Relaxed structures from a DFT study of interstitial Mo inside the layer in free-standing monolayer MoS2 (2H) under 2% biaxial compression

They can include metastable forms and reference structures, such as a clean host or a free molecule. Learned potentials proposed many of the starting structures, and made any amorphous part.

A slab (Mo37S72, charge +1, net moment 1 μB), relaxed in rev-vdW-DF2:
109
Lattice="18.6397 0 0 -9.3199 16.1425 0 0 0 19" pbc="T T F"
S 0 2.165 7.711
S -7.446 15.06 7.71
S 7.446 15.061 7.71
S 3.115 1.798 7.936
S 6.224 1.801 7.906
S 9.32 1.799 7.907
S 12.416 1.801 7.906
S 15.526 1.799 7.936
S 4.672 4.49 7.906
S 7.772 4.487 7.906
S 10.869 4.487 7.906
S 13.968 4.49 7.906
S -1.584 4.553 7.916
S 1.585 4.553 7.916
S -3.112 7.193 7.903
S 0 7.2 7.902
S 3.113 7.193 7.903
S 6.218 7.172 7.907
S 9.32 7.169 7.906
S 12.423 7.172 7.907
S -4.647 9.851 7.903
S -1.549 9.867 7.904
S 1.55 9.867 7.904
S 4.648 9.851 7.903
S 7.768 9.852 7.905
S 10.872 9.852 7.905
S -6.169 12.494 7.915
S -3.085 12.543 7.901
S 3.085 12.543 7.901
S 6.17 12.494 7.915
S 9.32 12.546 7.936
S 0 12.551 7.904
S -4.585 15.239 7.915
S -1.534 15.242 7.903
S 1.535 15.242 7.903
S 4.586 15.239 7.916
Mo 0.001 0 8.403
Mo 6.252 0.005 9.499
Mo 9.32 0.003 9.498
Mo 12.388 0.005 9.499
Mo 4.673 2.698 9.499
Mo 7.772 2.696 9.498
Mo 10.869 2.696 9.499
Mo 13.968 2.698 9.499
Mo -1.545 2.754 9.5
Mo 1.546 2.754 9.5
Mo 0 5.425 9.499
Mo 3.13 5.413 9.499
Mo 6.221 5.383 9.498
Mo 9.32 5.381 9.498
Mo 12.42 5.382 9.499
Mo 15.51 5.412 9.499
Mo -1.554 8.082 9.499
Mo 1.555 8.083 9.499
Mo 4.663 8.07 9.498
Mo 7.77 8.064 9.498
Mo 10.871 8.064 9.498
Mo 13.978 8.07 9.499
Mo 6.198 10.726 9.499
Mo 9.32 10.747 9.499
Mo 12.442 10.726 9.499
Mo -3.097 10.756 9.498
Mo 0 10.762 9.498
Mo 3.098 10.756 9.498
Mo -7.708 13.427 9.499
Mo -4.621 13.43 9.499
Mo -1.543 13.448 9.498
Mo 1.544 13.448 9.498
Mo 4.622 13.43 9.499
Mo 7.709 13.427 9.5
Mo -6.163 16.105 9.499
Mo 6.163 16.105 9.5
Mo 0.001 0 10.603
S 3.116 1.799 11.063
S 6.225 1.801 11.092
S 9.32 1.799 11.09
S 12.416 1.801 11.092
S 15.525 1.799 11.063
S 4.673 4.49 11.092
S 7.772 4.487 11.091
S 10.869 4.487 11.091
S 13.968 4.49 11.092
S -1.584 4.554 11.083
S 1.586 4.554 11.083
S -3.112 7.193 11.094
S 0 7.201 11.096
S 3.113 7.193 11.094
S 6.218 7.172 11.09
S 9.32 7.169 11.091
S 12.423 7.172 11.09
S -4.646 9.851 11.094
S -1.549 9.868 11.092
S 1.55 9.868 11.093
S 4.647 9.851 11.094
S 7.768 9.851 11.092
S 10.873 9.851 11.092
S -6.169 12.493 11.083
S -3.084 12.543 11.096
S 3.085 12.543 11.096
S 6.169 12.493 11.083
S 9.32 12.545 11.063
S 0 12.551 11.092
S -4.584 15.238 11.083
S -1.534 15.242 11.094
S 1.535 15.242 11.094
S 4.585 15.239 11.083
S 0.001 2.166 11.29
S -7.444 15.059 11.29
S 7.445 15.06 11.29

A slab (Mo37S72), relaxed in rev-vdW-DF2:
109
Lattice="18.6397 0 0 -9.3199 16.1425 0 0 0 19" pbc="T T F"
S 0 2.154 7.672
S -7.455 15.066 7.67
S 7.456 15.066 7.671
S 3.106 1.793 7.94
S 6.219 1.798 7.907
S 9.32 1.797 7.909
S 12.421 1.798 7.908
S 15.535 1.793 7.94
S -1.577 4.54 7.918
S 1.577 4.54 7.918
S 4.667 4.487 7.908
S 7.769 4.486 7.909
S 10.871 4.486 7.909
S 13.974 4.487 7.908
S -3.109 7.19 7.905
S 0 7.198 7.902
S 3.11 7.19 7.905
S 6.216 7.173 7.909
S 9.32 7.172 7.909
S 12.424 7.173 7.909
S -4.648 9.854 7.905
S -1.549 9.867 7.905
S 1.55 9.867 7.905
S 4.649 9.854 7.905
S 7.768 9.858 7.908
S 10.872 9.858 7.907
S -6.177 12.507 7.917
S -3.086 12.544 7.901
S 3.087 12.544 7.901
S 6.177 12.507 7.917
S 0 12.551 7.905
S 9.32 12.557 7.94
S -4.6 15.238 7.917
S -1.538 15.241 7.904
S 1.539 15.241 7.905
S 4.601 15.239 7.917
Mo 0 0 8.394
Mo 6.245 0.001 9.499
Mo 9.32 0 9.499
Mo 12.395 0.001 9.499
Mo -1.538 2.741 9.501
Mo 1.538 2.741 9.501
Mo 4.668 2.695 9.5
Mo 7.77 2.694 9.499
Mo 10.871 2.694 9.499
Mo 13.973 2.695 9.5
Mo -3.123 5.408 9.5
Mo 0 5.422 9.5
Mo 3.124 5.408 9.5
Mo 6.218 5.382 9.499
Mo 9.32 5.381 9.499
Mo 12.422 5.382 9.499
Mo -4.66 8.071 9.499
Mo -1.552 8.082 9.499
Mo 1.553 8.082 9.499
Mo 4.66 8.071 9.499
Mo 7.768 8.067 9.499
Mo 10.872 8.067 9.499
Mo -6.198 10.734 9.499
Mo 6.199 10.734 9.5
Mo -3.097 10.757 9.498
Mo 0 10.762 9.498
Mo 3.097 10.757 9.499
Mo 9.32 10.753 9.499
Mo -7.715 13.44 9.5
Mo -4.624 13.432 9.499
Mo -1.544 13.446 9.498
Mo 1.545 13.447 9.499
Mo 4.625 13.432 9.499
Mo 7.715 13.44 9.5
Mo -6.177 16.104 9.499
Mo 6.177 16.105 9.5
Mo 0.001 -0.001 10.608
S 3.106 1.793 11.059
S 6.22 1.798 11.091
S 9.32 1.796 11.089
S 12.42 1.798 11.091
S 15.534 1.793 11.06
S -1.577 4.541 11.083
S 1.577 4.54 11.083
S 4.667 4.487 11.091
S 7.77 4.486 11.09
S 10.871 4.486 11.09
S 13.973 4.487 11.091
S -3.11 7.19 11.093
S 0 7.198 11.097
S 3.11 7.19 11.094
S 6.216 7.173 11.089
S 9.32 7.172 11.09
S 12.425 7.173 11.089
S -4.648 9.855 11.093
S -1.549 9.868 11.092
S 1.549 9.868 11.092
S 4.648 9.855 11.093
S 7.768 9.858 11.091
S 10.873 9.858 11.091
S -6.176 12.507 11.081
S -3.086 12.544 11.096
S 3.086 12.544 11.096
S 6.176 12.507 11.082
S 0 12.551 11.092
S 9.32 12.556 11.06
S -4.599 15.238 11.081
S -1.538 15.241 11.092
S 1.538 15.241 11.093
S 4.6 15.238 11.082
S 0 2.154 11.33
S -7.453 15.065 11.329
S 7.455 15.066 11.33

A slab (Mo37S72, charge -1, net moment 1 μB), relaxed in rev-vdW-DF2:
109
Lattice="18.6397 0 0 -9.3199 16.1425 0 0 0 19" pbc="T T F"
S 0.002 2.106 7.72
S -7.429 15.069 7.667
S 7.42 15.061 7.657
S 3.111 1.794 7.937
S 6.222 1.799 7.909
S 9.32 1.797 7.912
S 12.418 1.798 7.909
S 15.531 1.791 7.938
S -1.574 4.535 7.912
S 1.575 4.536 7.912
S 4.666 4.488 7.912
S 7.769 4.489 7.912
S 10.871 4.489 7.912
S 13.975 4.487 7.912
S -3.108 7.188 7.908
S 0 7.192 7.906
S 3.108 7.188 7.908
S 6.215 7.177 7.913
S 9.32 7.178 7.913
S 12.425 7.177 7.913
S -4.645 9.854 7.908
S -1.548 9.864 7.908
S 1.547 9.864 7.908
S 4.644 9.854 7.908
S 7.768 9.867 7.912
S 10.871 9.867 7.912
S -6.168 12.506 7.913
S -3.083 12.542 7.903
S -0.001 12.547 7.907
S 3.081 12.541 7.903
S 6.166 12.504 7.914
S 9.319 12.577 7.943
S -4.592 15.239 7.918
S -1.536 15.238 7.906
S 1.535 15.238 7.906
S 4.59 15.238 7.919
Mo 9.311 16.081 8.372
Mo 6.253 0 9.5
Mo 9.32 -0.002 9.501
Mo 12.386 0 9.5
Mo 4.672 2.693 9.5
Mo 7.771 2.696 9.501
Mo 10.87 2.696 9.501
Mo 13.969 2.692 9.5
Mo -1.554 2.754 9.5
Mo 1.557 2.753 9.5
Mo -3.117 5.407 9.501
Mo 0 5.414 9.501
Mo 3.118 5.408 9.501
Mo 6.217 5.385 9.501
Mo 9.32 5.385 9.502
Mo 12.423 5.385 9.501
Mo -4.657 8.072 9.502
Mo -1.552 8.08 9.502
Mo 1.552 8.08 9.502
Mo 4.657 8.071 9.502
Mo 7.767 8.073 9.502
Mo 10.873 8.074 9.502
Mo -6.192 10.737 9.501
Mo 6.191 10.736 9.501
Mo -3.093 10.755 9.501
Mo -0.001 10.759 9.502
Mo 3.092 10.755 9.502
Mo 9.319 10.766 9.501
Mo -7.689 13.438 9.501
Mo -4.619 13.429 9.501
Mo -1.542 13.444 9.501
Mo 1.541 13.444 9.501
Mo 4.617 13.428 9.501
Mo 7.688 13.439 9.502
Mo -6.164 16.109 9.499
Mo 6.165 16.104 9.5
Mo 9.311 16.077 10.626
S 3.111 1.793 11.063
S 6.222 1.798 11.092
S 9.32 1.797 11.09
S 12.418 1.798 11.093
S 15.532 1.791 11.062
S -1.574 4.534 11.09
S 1.574 4.534 11.089
S 4.666 4.487 11.09
S 7.769 4.489 11.091
S 10.871 4.488 11.091
S 13.975 4.486 11.09
S -3.108 7.188 11.095
S 0 7.192 11.097
S 3.108 7.188 11.096
S 6.215 7.177 11.091
S 9.32 7.178 11.091
S 12.425 7.177 11.09
S -4.645 9.854 11.095
S -1.548 9.864 11.096
S 1.547 9.864 11.096
S 4.644 9.854 11.095
S 7.768 9.867 11.091
S 10.871 9.867 11.091
S -6.167 12.506 11.089
S -3.083 12.542 11.099
S -0.001 12.548 11.095
S 3.081 12.542 11.099
S 6.166 12.505 11.088
S 9.319 12.577 11.06
S -4.592 15.24 11.082
S -1.536 15.239 11.096
S 1.535 15.238 11.096
S 4.59 15.239 11.082
S 0.002 2.103 11.279
S -7.427 15.07 11.333
S 7.418 15.063 11.343

A slab (Mo37S72, charge -2), relaxed in r2SCAN+rVV10:
109
Lattice="18.6531 0 0 -9.3265 16.154 0 0 0 19" pbc="T T F"
S -7.396 15.063 7.644
S 7.396 15.063 7.642
S 0 2.179 7.694
S 3.119 1.797 7.986
S 6.237 1.799 7.999
S 9.327 1.797 8.02
S 12.417 1.799 8
S 15.535 1.797 7.987
S 4.673 4.505 8.015
S 7.776 4.501 8.025
S 10.878 4.501 8.025
S 13.981 4.505 8.015
S -1.584 4.555 8.004
S 1.584 4.555 8.004
S -3.11 7.201 8.031
S 0 7.202 8.029
S 3.11 7.201 8.031
S 6.222 7.19 8.038
S 9.327 7.189 8.038
S 12.431 7.19 8.038
S -4.644 9.858 8.034
S -1.548 9.869 8.037
S 1.548 9.869 8.037
S 4.645 9.858 8.034
S 7.769 9.875 8.043
S 10.884 9.876 8.043
S -6.186 12.505 8.036
S -3.082 12.538 8.019
S 0 12.544 8.028
S 3.083 12.538 8.019
S 6.186 12.506 8.036
S 9.326 12.587 8.045
S -4.573 15.233 7.998
S -1.533 15.24 8.013
S 1.534 15.24 8.013
S 4.574 15.232 7.999
Mo 9.327 16.135 8.077
Mo -1.555 2.734 9.541
Mo 1.556 2.734 9.54
Mo -6.186 16.112 9.521
Mo 6.188 16.111 9.522
Mo 6.252 0.002 9.579
Mo 12.402 0.002 9.579
Mo 4.673 2.69 9.567
Mo 7.774 2.698 9.593
Mo 10.879 2.698 9.593
Mo 13.981 2.69 9.567
Mo -3.117 5.406 9.599
Mo 0 5.402 9.589
Mo 3.118 5.406 9.599
Mo 6.221 5.39 9.605
Mo 9.327 5.388 9.608
Mo 12.433 5.39 9.605
Mo -4.659 8.076 9.619
Mo -1.553 8.084 9.618
Mo 1.553 8.084 9.617
Mo 4.66 8.076 9.619
Mo 7.771 8.082 9.62
Mo 10.882 8.082 9.62
Mo -6.191 10.737 9.619
Mo 6.192 10.736 9.619
Mo -3.094 10.761 9.618
Mo 0 10.763 9.619
Mo 3.094 10.761 9.618
Mo 9.327 10.772 9.615
Mo -4.626 13.436 9.591
Mo 4.626 13.436 9.591
Mo -7.701 13.499 9.6
Mo -1.544 13.451 9.604
Mo 1.544 13.451 9.604
Mo 7.701 13.501 9.601
Mo 0 16.15 9.595
Mo 9.325 15.997 10.317
S 3.097 1.778 11.095
S 15.557 1.777 11.096
S -1.567 4.488 11.15
S 1.568 4.488 11.149
S 9.327 12.611 11.144
S -4.632 15.261 11.135
S 4.632 15.261 11.136
S 6.215 1.798 11.161
S 9.327 1.797 11.168
S 12.438 1.797 11.161
S 0.001 1.964 11.237
S 4.663 4.47 11.168
S 7.771 4.484 11.179
S 10.882 4.484 11.18
S 13.99 4.47 11.168
S -3.107 7.176 11.195
S 0 7.173 11.189
S 3.107 7.176 11.194
S 6.219 7.175 11.194
S 9.327 7.178 11.193
S 12.434 7.175 11.195
S -4.644 9.861 11.206
S -1.549 9.868 11.202
S 1.55 9.868 11.201
S 4.645 9.861 11.206
S 7.772 9.879 11.194
S 10.882 9.879 11.194
S -6.191 12.539 11.17
S 6.191 12.539 11.17
S -3.093 12.561 11.188
S 0 12.562 11.192
S 3.094 12.561 11.189
S -1.549 15.256 11.173
S 1.549 15.256 11.174
S -7.479 15.143 11.355
S 7.477 15.142 11.358

A slab (Mo37S72, charge -2), relaxed in rev-vdW-DF2:
109
Lattice="18.6397 0 0 -9.3199 16.1425 0 0 0 19" pbc="T T F"
S -7.385 15.044 7.622
S 7.385 15.045 7.62
S 0 2.208 7.668
S 3.111 1.793 7.984
S 6.23 1.798 8
S 9.32 1.795 8.023
S 12.41 1.798 8
S 15.529 1.792 7.984
S 4.668 4.501 8.013
S 7.769 4.496 8.026
S 10.87 4.496 8.026
S 13.971 4.501 8.014
S -1.585 4.557 8.003
S 1.585 4.557 8.003
S -3.109 7.199 8.03
S 0 7.202 8.028
S 3.109 7.199 8.03
S 6.218 7.182 8.037
S 9.32 7.18 8.037
S 12.422 7.182 8.037
S -4.642 9.853 8.032
S -1.548 9.865 8.037
S 1.548 9.865 8.037
S 4.641 9.853 8.032
S 7.762 9.864 8.04
S 10.878 9.864 8.04
S -6.185 12.495 8.03
S -3.082 12.531 8.018
S 0 12.537 8.028
S 3.082 12.531 8.018
S 6.185 12.496 8.031
S 9.319 12.573 8.041
S -4.575 15.224 7.998
S -1.535 15.23 8.016
S 1.535 15.23 8.016
S 4.575 15.223 7.998
Mo 9.32 16.136 8.036
Mo -1.544 2.729 9.547
Mo 1.545 2.729 9.546
Mo -6.203 16.093 9.529
Mo 6.205 16.092 9.529
Mo 6.242 0.004 9.593
Mo 12.398 0.004 9.593
Mo 4.666 2.687 9.579
Mo 7.766 2.696 9.608
Mo 10.873 2.696 9.608
Mo 13.974 2.687 9.579
Mo -3.117 5.404 9.611
Mo 0 5.402 9.599
Mo 3.117 5.404 9.61
Mo 6.215 5.385 9.618
Mo 9.32 5.383 9.622
Mo 12.425 5.385 9.618
Mo -4.658 8.071 9.632
Mo -1.553 8.081 9.629
Mo 1.553 8.081 9.629
Mo 4.658 8.071 9.631
Mo 7.765 8.073 9.632
Mo 10.875 8.073 9.632
Mo -6.19 10.73 9.629
Mo 6.19 10.729 9.628
Mo -3.094 10.756 9.63
Mo 0 10.758 9.633
Mo 3.094 10.756 9.63
Mo 9.32 10.758 9.624
Mo -4.628 13.428 9.6
Mo -1.545 13.441 9.618
Mo 1.545 13.441 9.618
Mo 4.628 13.428 9.601
Mo -7.706 13.498 9.601
Mo 7.706 13.499 9.601
Mo 0 16.138 9.611
Mo 9.318 16.021 10.291
S 3.086 1.772 11.117
S 15.554 1.772 11.117
S 6.205 1.796 11.187
S 9.32 1.796 11.196
S 12.434 1.796 11.187
S -1.567 4.484 11.17
S 1.567 4.484 11.169
S 4.657 4.465 11.194
S 7.764 4.48 11.206
S 10.875 4.48 11.206
S 13.983 4.465 11.194
S -3.106 7.173 11.219
S 0 7.17 11.213
S 3.106 7.173 11.219
S 6.215 7.168 11.221
S 9.32 7.171 11.22
S 12.425 7.168 11.221
S -4.644 9.856 11.231
S -1.55 9.863 11.227
S 1.55 9.863 11.227
S 4.644 9.856 11.231
S 7.765 9.87 11.218
S 10.874 9.87 11.218
S -6.198 12.535 11.188
S 6.198 12.535 11.187
S -3.097 12.555 11.213
S 0 12.555 11.219
S 3.097 12.555 11.213
S 9.32 12.599 11.162
S -1.552 15.245 11.2
S 1.552 15.245 11.2
S -4.642 15.251 11.157
S 4.642 15.251 11.157
S 0 1.979 11.271
S -7.497 15.134 11.377
S 7.495 15.133 11.38
